Relaxed structures from a DFT study of N on S's site beside a vacancy of S in the same plane in free-standing monolayer 2H-MoS2

They can include metastable forms and reference structures, such as a clean host or a free molecule. Learned potentials proposed many of the starting structures, and made any amorphous part.

A slab (Mo36NS70, charge +2, net moment 1 μB), relaxed in r2SCAN+rVV10:
107
Lattice="19.0338 0 0 -9.5169 16.4837 0 0 0 19" pbc="T T F"
S -0.02 1.806 7.781
S 3.181 1.832 8.027
S 15.867 1.815 7.995
S -1.597 4.58 8.039
S 1.589 4.616 7.991
S 14.263 4.608 8.033
S -3.205 7.329 8.027
S 0.026 7.338 8.01
S -7.921 15.548 8.033
S 7.917 15.549 8.042
S 6.354 1.837 8.084
S 9.523 1.84 8.093
S 12.696 1.841 8.079
S 4.755 4.592 8.083
S 7.93 4.586 8.102
S 11.101 4.589 8.096
S 3.18 7.336 8.088
S 6.346 7.327 8.105
S 9.511 7.327 8.108
S 12.675 7.33 8.092
S -4.767 10.07 8.079
S -1.585 10.077 8.064
S 1.596 10.078 8.078
S 4.761 10.07 8.1
S 7.927 10.066 8.104
S 11.096 10.067 8.096
S -6.339 12.808 8.081
S -3.164 12.816 8.075
S 0.008 12.821 8.08
S 3.173 12.816 8.089
S 6.339 12.808 8.092
S 9.513 12.806 8.08
S -4.739 15.558 8.059
S -1.574 15.569 8.081
S 1.59 15.57 8.084
S 4.749 15.556 8.065
Mo 0.002 0.074 9.528
Mo -1.491 2.685 9.471
Mo 1.471 2.718 9.489
Mo -3.168 5.504 9.55
Mo -0.01 5.497 9.518
Mo 3.169 0.001 9.587
Mo 6.344 -0.001 9.628
Mo 9.525 0.003 9.642
Mo 12.704 0.007 9.63
Mo 15.866 0.006 9.595
Mo 4.738 2.743 9.614
Mo 7.932 2.751 9.649
Mo 11.116 2.756 9.644
Mo 14.332 2.765 9.585
Mo 3.142 5.491 9.621
Mo 12.702 5.496 9.643
Mo -4.756 8.239 9.635
Mo -1.585 8.208 9.581
Mo 1.577 8.238 9.627
Mo -6.344 10.986 9.642
Mo -3.172 10.981 9.627
Mo 0.002 10.982 9.629
Mo 3.171 10.987 9.649
Mo -7.932 13.744 9.615
Mo -4.754 13.734 9.626
Mo -1.581 13.734 9.634
Mo 1.589 13.738 9.641
Mo 4.761 13.74 9.64
Mo 7.931 13.746 9.623
Mo 6.331 5.492 9.655
Mo 9.518 5.495 9.662
Mo 4.756 8.239 9.656
Mo 7.927 8.242 9.666
Mo 11.101 8.242 9.659
Mo 6.342 10.987 9.657
Mo 9.516 10.992 9.652
N -0.027 1.84 10.448
S 3.07 1.846 11.104
S 15.985 1.889 11.099
S 1.465 4.525 11.091
S 14.36 4.58 11.143
S -3.138 7.272 11.14
S -0.035 7.259 11.129
S -7.961 15.62 11.124
S 7.962 15.624 11.13
S 6.322 1.829 11.18
S 9.528 1.833 11.2
S 12.746 1.851 11.168
S 4.718 4.565 11.182
S 7.923 4.575 11.211
S 11.121 4.576 11.206
S 3.148 7.313 11.186
S 6.335 7.32 11.217
S 9.517 7.325 11.219
S 12.701 7.325 11.2
S -1.585 10.035 11.165
S -4.749 10.069 11.192
S 1.574 10.064 11.193
S 4.752 10.073 11.212
S 7.931 10.079 11.215
S 11.106 10.081 11.208
S -6.345 12.834 11.18
S -3.169 12.814 11.185
S -0.001 12.813 11.19
S 3.173 12.825 11.2
S 6.35 12.836 11.194
S 9.52 12.842 11.185
S -4.773 15.576 11.168
S -1.585 15.567 11.19
S 1.6 15.576 11.194
S 4.778 15.587 11.179

A slab (Mo36NS70, net moment 1 μB), relaxed in r2SCAN+rVV10:
107
Lattice="19.0338 0 0 -9.5169 16.4837 0 0 0 19" pbc="T T F"
S -0.019 1.814 7.784
S -1.593 4.571 7.94
S 3.185 1.832 8.006
S 15.868 1.829 7.989
S 1.578 4.612 7.976
S 14.28 4.597 8.023
S -3.189 7.316 8.015
S 0.015 7.318 8.004
S -7.93 15.556 8.029
S 7.925 15.559 8.039
S 6.349 1.839 8.075
S 9.519 1.839 8.09
S 12.692 1.837 8.072
S 4.752 4.592 8.075
S 7.929 4.586 8.101
S 11.104 4.586 8.092
S 3.176 7.328 8.08
S 6.343 7.327 8.105
S 9.513 7.326 8.107
S 12.682 7.326 8.084
S -4.764 10.069 8.076
S -1.584 10.078 8.057
S 1.593 10.071 8.078
S 4.761 10.07 8.102
S 7.927 10.069 8.107
S 11.098 10.069 8.097
S -6.345 12.813 8.076
S -3.169 12.819 8.073
S 0.006 12.822 8.08
S 3.176 12.816 8.092
S 6.344 12.816 8.093
S 9.512 12.813 8.08
S -4.745 15.561 8.053
S -1.578 15.571 8.079
S 1.588 15.569 8.084
S 4.754 15.562 8.066
Mo 0.001 0.096 9.525
Mo -1.484 2.734 9.46
Mo 1.49 2.72 9.468
Mo -3.116 5.477 9.525
Mo -0.054 5.459 9.503
Mo 3.163 0.009 9.578
Mo 6.339 0.002 9.623
Mo 9.521 0.004 9.64
Mo 12.702 0.008 9.628
Mo 15.875 0.02 9.59
Mo 4.732 2.748 9.606
Mo 7.926 2.749 9.645
Mo 11.117 2.753 9.639
Mo 14.322 2.768 9.58
Mo 3.132 5.481 9.61
Mo 12.715 5.493 9.63
Mo -4.747 8.226 9.621
Mo -1.585 8.207 9.573
Mo 1.571 8.222 9.616
Mo -6.342 10.988 9.64
Mo -3.171 10.98 9.623
Mo 0 10.98 9.626
Mo 3.168 10.983 9.649
Mo -7.936 13.749 9.616
Mo -4.759 13.74 9.623
Mo -1.585 13.735 9.631
Mo 1.589 13.738 9.641
Mo 4.763 13.745 9.641
Mo 7.937 13.756 9.627
Mo 6.33 5.491 9.652
Mo 9.521 5.494 9.658
Mo 4.748 8.234 9.654
Mo 7.927 8.24 9.665
Mo 11.108 8.24 9.654
Mo 6.344 10.992 9.659
Mo 9.517 10.994 9.653
N -0.036 1.887 10.465
S 3.067 1.849 11.106
S 15.985 1.911 11.084
S 1.439 4.496 11.086
S 14.388 4.575 11.132
S -0.049 7.229 11.117
S -3.117 7.251 11.13
S -7.965 15.637 11.124
S 7.968 15.648 11.136
S 6.312 1.832 11.179
S 9.524 1.834 11.196
S 12.742 1.851 11.166
S 4.708 4.56 11.177
S 7.922 4.573 11.207
S 11.133 4.577 11.198
S 3.135 7.297 11.183
S 6.33 7.317 11.215
S 9.523 7.323 11.216
S 12.715 7.317 11.193
S -1.585 10.032 11.159
S 1.569 10.048 11.187
S -4.744 10.058 11.184
S 4.749 10.07 11.21
S 7.932 10.08 11.216
S 11.111 10.079 11.205
S -6.348 12.838 11.181
S -3.175 12.816 11.18
S -0.003 12.812 11.187
S 3.174 12.825 11.199
S 6.355 12.845 11.198
S 9.523 12.849 11.189
S -4.782 15.584 11.163
S -1.593 15.57 11.186
S 1.598 15.576 11.191
S 4.786 15.598 11.176

A slab (Mo36NS70, charge +1), relaxed in r2SCAN+rVV10:
107
Lattice="19.0338 0 0 -9.5169 16.4837 0 0 0 19" pbc="T T F"
S -0.023 1.819 7.782
S -1.594 4.584 7.938
S 3.186 1.831 8.013
S 15.868 1.828 7.994
S 1.582 4.617 7.979
S 14.279 4.602 8.024
S -3.192 7.317 8.017
S 0.017 7.324 8.001
S -7.928 15.556 8.039
S 6.353 1.838 8.079
S 9.52 1.841 8.091
S 12.691 1.839 8.076
S 4.751 4.594 8.082
S 7.93 4.588 8.102
S 11.105 4.588 8.095
S 3.178 7.333 8.082
S 6.345 7.328 8.107
S 9.512 7.327 8.109
S 12.679 7.326 8.086
S -4.765 10.068 8.076
S -1.584 10.079 8.057
S 1.594 10.075 8.076
S 4.762 10.07 8.102
S 7.928 10.069 8.109
S 11.096 10.068 8.098
S -6.342 12.811 8.08
S -3.167 12.818 8.072
S 0.006 12.823 8.078
S 3.174 12.816 8.091
S 6.342 12.813 8.097
S 9.511 12.813 8.085
S -4.741 15.56 8.054
S -1.576 15.57 8.078
S 1.586 15.569 8.082
S 4.748 15.559 8.068
S 7.922 15.561 8.051
Mo 0.005 0.099 9.535
Mo 1.485 2.716 9.474
Mo -1.494 2.752 9.459
Mo -3.123 5.472 9.528
Mo -0.048 5.462 9.501
Mo 3.17 0.008 9.582
Mo 6.343 0 9.624
Mo 9.521 0.004 9.64
Mo 12.698 0.007 9.629
Mo 15.864 0.018 9.595
Mo 4.735 2.744 9.609
Mo 7.928 2.75 9.646
Mo 11.115 2.753 9.642
Mo 14.329 2.762 9.582
Mo 3.129 5.487 9.615
Mo 12.716 5.493 9.634
Mo -4.749 8.228 9.623
Mo -1.583 8.209 9.571
Mo 1.571 8.228 9.616
Mo -6.342 10.986 9.641
Mo -3.17 10.98 9.623
Mo 0 10.982 9.625
Mo 3.168 10.985 9.649
Mo -7.933 13.746 9.618
Mo -4.755 13.738 9.624
Mo -1.584 13.735 9.631
Mo 1.587 13.737 9.641
Mo 4.76 13.743 9.643
Mo 7.932 13.758 9.631
Mo 6.33 5.492 9.654
Mo 9.521 5.494 9.661
Mo 4.75 8.236 9.656
Mo 7.927 8.241 9.668
Mo 11.106 8.239 9.657
Mo 6.342 10.99 9.661
Mo 9.517 10.995 9.655
N -0.037 1.884 10.441
S 3.075 1.847 11.107
S 15.986 1.909 11.086
S 1.438 4.501 11.081
S 14.388 4.572 11.131
S -0.046 7.235 11.111
S -3.118 7.251 11.121
S -7.957 15.631 11.121
S 7.959 15.645 11.133
S 6.318 1.829 11.179
S 9.524 1.833 11.198
S 12.74 1.85 11.167
S 4.709 4.561 11.177
S 7.922 4.574 11.21
S 11.131 4.577 11.2
S 3.136 7.305 11.182
S 6.331 7.318 11.217
S 9.522 7.324 11.218
S 12.713 7.318 11.194
S -1.585 10.034 11.159
S -4.743 10.059 11.185
S 1.568 10.053 11.187
S 4.748 10.071 11.212
S 7.931 10.08 11.218
S 11.111 10.078 11.207
S -6.343 12.835 11.18
S -3.171 12.814 11.181
S -0.004 12.812 11.188
S 3.17 12.824 11.2
S 6.35 12.841 11.198
S 9.522 12.848 11.19
S -4.774 15.58 11.166
S -1.59 15.568 11.187
S 1.595 15.575 11.193
S 4.775 15.594 11.179

A slab (Mo36NS70, charge +1, net moment 2 μB), relaxed in r2SCAN+rVV10:
107
Lattice="19.0338 0 0 -9.5169 16.4837 0 0 0 19" pbc="T T F"
S -0.016 1.801 7.785
S 3.181 1.831 8.019
S 15.867 1.814 7.994
S -1.596 4.57 8.042
S 1.587 4.612 7.986
S 14.264 4.603 8.03
S -3.202 7.328 8.021
S 0.025 7.335 8.008
S -7.921 15.547 8.023
S 7.919 15.547 8.031
S 6.352 1.837 8.076
S 9.522 1.839 8.089
S 12.696 1.839 8.073
S 4.756 4.59 8.074
S 7.929 4.585 8.097
S 11.1 4.587 8.09
S 3.179 7.331 8.082
S 6.344 7.326 8.101
S 9.511 7.326 8.103
S 12.677 7.329 8.087
S -4.767 10.071 8.075
S -1.585 10.076 8.061
S 1.596 10.075 8.077
S 4.762 10.069 8.097
S 7.927 10.066 8.1
S 11.097 10.068 8.092
S -6.342 12.81 8.073
S -3.167 12.817 8.072
S 0.007 12.821 8.079
S 3.175 12.816 8.088
S 6.341 12.809 8.085
S 9.514 12.806 8.073
S -4.742 15.559 8.054
S -1.576 15.57 8.079
S 1.591 15.57 8.083
S 4.753 15.557 8.062
Mo 0.002 0.071 9.52
Mo -1.482 2.671 9.476
Mo 1.477 2.721 9.484
Mo -3.163 5.51 9.545
Mo -0.012 5.498 9.517
Mo 3.165 0.001 9.581
Mo 6.342 0.001 9.625
Mo 9.524 0.004 9.639
Mo 12.706 0.007 9.628
Mo 15.873 0.006 9.591
Mo 4.736 2.747 9.609
Mo 7.929 2.749 9.644
Mo 11.117 2.755 9.639
Mo 14.324 2.77 9.582
Mo 3.145 5.486 9.615
Mo 6.331 5.491 9.65
Mo 12.701 5.495 9.637
Mo -4.754 8.238 9.63
Mo -1.586 8.208 9.58
Mo 1.577 8.234 9.624
Mo -6.345 10.988 9.638
Mo -3.173 10.981 9.624
Mo 0.002 10.981 9.627
Mo 3.172 10.985 9.646
Mo 9.516 10.991 9.647
Mo -7.934 13.744 9.611
Mo -4.758 13.736 9.622
Mo -1.583 13.734 9.631
Mo 1.591 13.738 9.64
Mo 4.764 13.74 9.637
Mo 7.936 13.744 9.62
Mo 9.518 5.495 9.656
Mo 4.754 8.237 9.653
Mo 7.927 8.24 9.661
Mo 11.102 8.242 9.654
Mo 6.344 10.989 9.653
N -0.025 1.839 10.465
S 3.067 1.846 11.102
S 15.981 1.89 11.096
S 1.465 4.524 11.095
S 14.36 4.583 11.142
S -3.137 7.274 11.145
S -0.036 7.257 11.131
S -7.963 15.624 11.124
S 7.969 15.625 11.132
S 6.317 1.831 11.179
S 9.526 1.834 11.196
S 12.744 1.851 11.167
S 4.717 4.564 11.18
S 7.922 4.574 11.207
S 11.121 4.577 11.202
S 3.148 7.306 11.186
S 6.334 7.318 11.213
S 9.518 7.325 11.215
S 12.702 7.323 11.196
S -1.586 10.035 11.162
S -4.75 10.069 11.188
S 1.575 10.06 11.19
S 4.753 10.072 11.209
S 7.932 10.079 11.212
S 11.106 10.08 11.205
S -6.349 12.836 11.179
S -3.173 12.816 11.181
S -0.001 12.813 11.188
S 3.176 12.825 11.197
S 6.354 12.838 11.193
S 9.521 12.843 11.183
S -4.778 15.579 11.164
S -1.589 15.569 11.186
S 1.601 15.576 11.191
S 4.785 15.588 11.176

A slab (Mo36NS70, charge +1, net moment 2 μB), relaxed in HSE06:
107
Lattice="18.902 0 0 -9.451 16.3696 0 0 0 19" pbc="T T F"
S -0.021 1.788 7.801
S 3.156 1.819 8.025
S 15.76 1.8 7.998
S -1.583 4.542 8.049
S 1.575 4.583 7.994
S 14.166 4.572 8.032
S -3.182 7.277 8.023
S 0.027 7.284 8.011
S -7.865 15.438 8.026
S 7.862 15.438 8.033
S 6.306 1.825 8.077
S 9.455 1.827 8.089
S 12.609 1.828 8.074
S 4.722 4.557 8.075
S 7.873 4.553 8.098
S 11.022 4.556 8.09
S 3.157 7.28 8.083
S 6.3 7.275 8.101
S 9.445 7.276 8.103
S 12.589 7.278 8.088
S -4.735 10.002 8.076
S -1.574 10.006 8.062
S 1.585 10.006 8.077
S 4.729 9.999 8.097
S 7.873 9.997 8.1
S 11.02 9.998 8.092
S -6.298 12.722 8.073
S -3.145 12.729 8.072
S 0.006 12.733 8.078
S 3.153 12.727 8.087
S 6.297 12.72 8.085
S 9.448 12.718 8.074
S 4.719 15.449 8.063
S -4.709 15.452 8.054
S -1.566 15.463 8.079
S 1.579 15.463 8.082
Mo 0 0.064 9.517
Mo -1.479 2.653 9.476
Mo 1.465 2.704 9.489
Mo -3.146 5.474 9.541
Mo -0.007 5.467 9.517
Mo 3.144 0 9.577
Mo 6.297 0.001 9.617
Mo 9.457 0.005 9.631
Mo 12.617 0.006 9.621
Mo 15.762 0.004 9.587
Mo 4.702 2.728 9.604
Mo 7.873 2.73 9.637
Mo 11.04 2.736 9.632
Mo 14.227 2.751 9.579
Mo 3.125 5.448 9.61
Mo 6.287 5.453 9.643
Mo 9.451 5.457 9.649
Mo 12.612 5.457 9.629
Mo -4.722 8.181 9.623
Mo -1.576 8.151 9.576
Mo 1.567 8.178 9.618
Mo 4.721 8.18 9.645
Mo 11.024 8.185 9.646
Mo -6.302 10.912 9.631
Mo -3.152 10.906 9.617
Mo 0.002 10.906 9.62
Mo 3.15 10.91 9.638
Mo 6.3 10.913 9.645
Mo 9.45 10.915 9.639
Mo -7.879 13.649 9.605
Mo -4.725 13.642 9.615
Mo -1.573 13.64 9.624
Mo 1.579 13.643 9.631
Mo 4.73 13.645 9.629
Mo 7.88 13.648 9.612
Mo 7.872 8.183 9.653
N -0.023 1.823 10.454
S 3.051 1.83 11.094
S 15.863 1.868 11.088
S 1.462 4.5 11.088
S 14.256 4.552 11.131
S -3.118 7.228 11.134
S -0.033 7.215 11.121
S -1.576 9.967 11.147
S -7.905 15.512 11.113
S 7.91 15.512 11.12
S 6.274 1.818 11.165
S 9.46 1.822 11.18
S 12.655 1.839 11.152
S 4.686 4.532 11.168
S 7.867 4.542 11.191
S 11.043 4.545 11.186
S 3.128 7.257 11.172
S 6.29 7.268 11.197
S 9.452 7.274 11.199
S 12.613 7.272 11.181
S -4.718 10 11.173
S 1.565 9.992 11.175
S 4.721 10.002 11.193
S 7.877 10.009 11.196
S 11.029 10.011 11.189
S -6.305 12.747 11.165
S -3.151 12.727 11.166
S -0.002 12.725 11.172
S 3.153 12.736 11.181
S 6.31 12.749 11.178
S 9.455 12.753 11.169
S -4.744 15.47 11.151
S -1.578 15.461 11.17
S 1.588 15.469 11.175
S 4.749 15.478 11.162

A slab (Mo36NS70, charge +1), relaxed in HSE06:
107
Lattice="18.902 0 0 -9.451 16.3696 0 0 0 19" pbc="T T F"
S -0.026 1.804 7.801
S 3.163 1.818 8.014
S 15.758 1.812 8.002
S -1.582 4.552 7.97
S 1.575 4.589 7.982
S 14.181 4.574 8.029
S -3.174 7.264 8.021
S 0.02 7.271 8.005
S -7.872 15.448 8.036
S 7.866 15.453 8.049
S 6.307 1.825 8.074
S 9.454 1.828 8.088
S 12.606 1.827 8.077
S 4.721 4.561 8.078
S 7.875 4.555 8.098
S 11.028 4.555 8.094
S 3.157 7.281 8.078
S 6.302 7.276 8.101
S 9.447 7.275 8.104
S 12.592 7.274 8.086
S -4.733 9.998 8.073
S -1.573 10.004 8.057
S 1.583 10.004 8.072
S 4.73 9.999 8.096
S 7.873 9.999 8.102
S 11.019 9.998 8.093
S -6.299 12.722 8.074
S -3.146 12.727 8.069
S 0.005 12.732 8.074
S 3.152 12.726 8.086
S 6.3 12.725 8.09
S 9.446 12.724 8.078
S 4.713 15.449 8.064
S -4.709 15.452 8.051
S -1.567 15.462 8.075
S 1.575 15.461 8.079
Mo 0.007 0.091 9.533
Mo -1.482 2.717 9.471
Mo 1.477 2.7 9.471
Mo -3.118 5.443 9.536
Mo -0.028 5.431 9.503
Mo 3.147 0.005 9.573
Mo 6.298 0 9.614
Mo 9.455 0.003 9.629
Mo 12.61 0.004 9.619
Mo 15.75 0.01 9.589
Mo 4.703 2.726 9.6
Mo 7.873 2.73 9.635
Mo 11.038 2.734 9.633
Mo 14.229 2.743 9.581
Mo 3.114 5.449 9.607
Mo 6.288 5.454 9.642
Mo 9.454 5.457 9.649
Mo 12.625 5.455 9.629
Mo -1.573 8.148 9.568
Mo -4.719 8.174 9.617
Mo 1.564 8.172 9.608
Mo 4.719 8.179 9.643
Mo 11.028 8.183 9.645
Mo -6.299 10.911 9.63
Mo -3.149 10.903 9.613
Mo 0.001 10.904 9.615
Mo 3.148 10.907 9.636
Mo 6.3 10.914 9.646
Mo 9.45 10.918 9.642
Mo -7.879 13.649 9.607
Mo -4.724 13.642 9.613
Mo -1.573 13.638 9.62
Mo 1.576 13.641 9.628
Mo 4.727 13.645 9.629
Mo 7.879 13.66 9.619
Mo 7.873 8.184 9.654
N -0.036 1.861 10.439
S 3.057 1.832 11.093
S 15.864 1.874 11.076
S 1.448 4.474 11.074
S 14.273 4.54 11.125
S -3.106 7.212 11.113
S -0.037 7.193 11.101
S -1.574 9.964 11.142
S -7.898 15.516 11.11
S -4.742 15.471 11.149
S 7.901 15.528 11.121
S 6.274 1.817 11.162
S 9.456 1.82 11.18
S 12.648 1.834 11.152
S 4.683 4.529 11.162
S 7.868 4.542 11.191
S 11.049 4.544 11.184
S 3.12 7.256 11.167
S 6.29 7.268 11.197
S 9.455 7.274 11.199
S 12.62 7.271 11.179
S -4.714 9.994 11.168
S 1.561 9.986 11.168
S 4.718 10.001 11.191
S 7.877 10.01 11.197
S 11.032 10.01 11.188
S -6.301 12.746 11.163
S -3.15 12.725 11.162
S -0.003 12.723 11.168
S 3.149 12.733 11.179
S 6.307 12.751 11.179
S 9.457 12.757 11.172
S -1.58 15.46 11.168
S 1.583 15.465 11.173
S 4.738 15.477 11.162

A slab (Mo36NS70, net moment 1 μB), relaxed in HSE06:
107
Lattice="18.902 0 0 -9.451 16.3696 0 0 0 19" pbc="T T F"
S -0.02 1.8 7.798
S -1.58 4.54 7.948
S 3.165 1.819 8.006
S 15.756 1.815 7.993
S 1.569 4.584 7.977
S 14.181 4.566 8.027
S -3.168 7.265 8.017
S 0.018 7.265 8.008
S -7.875 15.449 8.031
S 7.87 15.452 8.04
S 6.305 1.826 8.076
S 9.452 1.827 8.092
S 12.602 1.824 8.073
S 4.722 4.561 8.076
S 7.875 4.555 8.103
S 11.027 4.555 8.094
S 3.156 7.278 8.081
S 6.301 7.278 8.107
S 9.447 7.276 8.109
S 12.594 7.276 8.087
S -4.732 10 8.078
S -1.573 10.008 8.059
S 1.583 10.001 8.08
S 4.729 10 8.104
S 7.874 10 8.109
S 11.021 10 8.099
S -6.302 12.725 8.078
S -3.147 12.73 8.075
S 0.006 12.733 8.082
S 3.153 12.727 8.093
S 6.302 12.727 8.094
S 9.447 12.724 8.082
S -4.712 15.454 8.055
S -1.568 15.463 8.081
S 1.576 15.461 8.085
S 4.718 15.452 8.066
Mo 0.001 0.092 9.521
Mo -1.474 2.713 9.461
Mo 1.484 2.705 9.461
Mo -3.098 5.441 9.522
Mo -0.047 5.422 9.499
Mo 3.141 0.009 9.572
Mo 6.295 0.003 9.617
Mo 9.454 0.004 9.633
Mo 12.613 0.006 9.621
Mo 15.763 0.016 9.583
Mo 4.7 2.731 9.599
Mo 7.871 2.73 9.639
Mo 11.038 2.734 9.633
Mo 14.22 2.748 9.575
Mo 3.114 5.443 9.604
Mo 6.287 5.454 9.645
Mo 12.627 5.456 9.625
Mo -1.573 8.15 9.568
Mo -4.714 8.17 9.616
Mo 1.563 8.165 9.611
Mo 4.717 8.178 9.648
Mo 11.031 8.183 9.649
Mo -6.298 10.913 9.634
Mo -3.149 10.904 9.617
Mo 0.001 10.903 9.62
Mo 3.148 10.907 9.642
Mo 9.451 10.919 9.647
Mo -4.727 13.645 9.617
Mo -1.574 13.64 9.626
Mo 1.578 13.642 9.634
Mo 4.731 13.649 9.634
Mo -7.881 13.654 9.611
Mo 7.884 13.662 9.62
Mo 9.456 5.457 9.652
Mo 7.874 8.184 9.659
Mo 6.301 10.917 9.652
N -0.041 1.878 10.453
S 3.046 1.838 11.091
S 15.865 1.888 11.07
S 1.438 4.466 11.074
S 14.285 4.542 11.12
S -3.096 7.204 11.119
S -0.045 7.181 11.104
S -1.574 9.962 11.144
S -7.909 15.529 11.112
S -4.75 15.477 11.149
S 7.911 15.539 11.124
S 6.267 1.82 11.165
S 9.457 1.822 11.182
S 12.651 1.837 11.152
S 4.678 4.529 11.163
S 7.867 4.542 11.193
S 11.055 4.546 11.185
S 3.116 7.246 11.17
S 6.288 7.267 11.201
S 9.457 7.273 11.202
S 12.627 7.267 11.18
S -4.711 9.989 11.17
S 1.559 9.979 11.172
S 4.718 10.001 11.196
S 7.878 10.011 11.202
S 11.034 10.01 11.192
S -3.153 12.727 11.166
S -0.003 12.723 11.173
S 3.153 12.736 11.184
S -6.305 12.75 11.168
S 6.313 12.758 11.183
S 9.457 12.761 11.176
S -1.583 15.462 11.172
S 1.586 15.468 11.176
S 4.751 15.487 11.161

A slab (Mo36NS70, charge -1), relaxed in r2SCAN+rVV10:
107
Lattice="19.0338 0 0 -9.5169 16.4837 0 0 0 19" pbc="T T F"
S -0.014 1.808 7.777
S -1.592 4.551 7.934
S 3.183 1.834 8.007
S 15.873 1.831 7.981
S 1.573 4.602 7.976
S 14.279 4.598 8.025
S -3.187 7.31 8.017
S 0.012 7.313 8.009
S -7.933 15.555 8.026
S 7.93 15.556 8.03
S 6.347 1.839 8.079
S 9.518 1.838 8.095
S 12.691 1.837 8.067
S 4.754 4.591 8.075
S 7.929 4.585 8.108
S 11.104 4.586 8.095
S 3.174 7.324 8.083
S 6.342 7.328 8.114
S 9.513 7.327 8.116
S 12.682 7.328 8.09
S -4.763 10.068 8.083
S -1.585 10.08 8.061
S 1.592 10.068 8.086
S 4.76 10.07 8.111
S 7.927 10.069 8.116
S 11.099 10.07 8.105
S -6.347 12.814 8.081
S -3.171 12.821 8.08
S 0.006 12.823 8.087
S 3.176 12.817 8.099
S 6.345 12.816 8.096
S 9.513 12.809 8.085
S -4.749 15.563 8.058
S -1.58 15.571 8.086
S 1.59 15.569 8.09
S 4.759 15.564 8.067
Mo -0.003 0.102 9.514
Mo -1.47 2.714 9.456
Mo 1.484 2.719 9.467
Mo -3.099 5.47 9.519
Mo -0.07 5.456 9.502
Mo 3.156 0.011 9.58
Mo 6.336 0.004 9.629
Mo 9.521 0.004 9.645
Mo 12.707 0.01 9.63
Mo 15.886 0.023 9.585
Mo 4.731 2.751 9.608
Mo 11.119 2.751 9.641
Mo 14.318 2.776 9.573
Mo 3.134 5.477 9.609
Mo 12.715 5.495 9.63
Mo -4.742 8.223 9.625
Mo -1.586 8.209 9.576
Mo 1.569 8.215 9.621
Mo -6.341 10.989 9.647
Mo -3.171 10.981 9.629
Mo -0.001 10.979 9.632
Mo -7.938 13.75 9.62
Mo -4.762 13.742 9.629
Mo -1.586 13.736 9.638
Mo 1.59 13.738 9.647
Mo 4.766 13.748 9.645
Mo 7.941 13.755 9.628
Mo 7.924 2.747 9.651
Mo 6.328 5.49 9.657
Mo 9.522 5.492 9.665
Mo 4.744 8.233 9.662
Mo 7.927 8.24 9.674
Mo 11.109 8.24 9.662
Mo 3.167 10.983 9.656
Mo 6.343 10.994 9.666
Mo 9.517 10.993 9.66
N -0.034 1.889 10.492
S 3.056 1.855 11.107
S 15.991 1.924 11.08
S 1.431 4.494 11.09
S 14.398 4.578 11.13
S -3.108 7.241 11.138
S -0.059 7.221 11.124
S -7.978 15.647 11.128
S 7.979 15.655 11.138
S 6.307 1.834 11.185
S 9.526 1.835 11.2
S 12.749 1.855 11.166
S 4.702 4.561 11.181
S 7.921 4.572 11.213
S 11.138 4.575 11.202
S 3.131 7.288 11.19
S 6.327 7.315 11.221
S 9.524 7.322 11.223
S 12.719 7.314 11.197
S -1.586 10.03 11.162
S 1.566 10.042 11.192
S -4.741 10.054 11.189
S 4.748 10.07 11.217
S 7.931 10.081 11.223
S 11.113 10.079 11.213
S -6.352 12.842 11.188
S -3.177 12.817 11.186
S -0.003 12.812 11.193
S 3.176 12.827 11.204
S 6.359 12.851 11.203
S 9.522 12.852 11.193
S -4.791 15.589 11.166
S -1.595 15.572 11.191
S 1.602 15.579 11.194
S 4.798 15.607 11.175
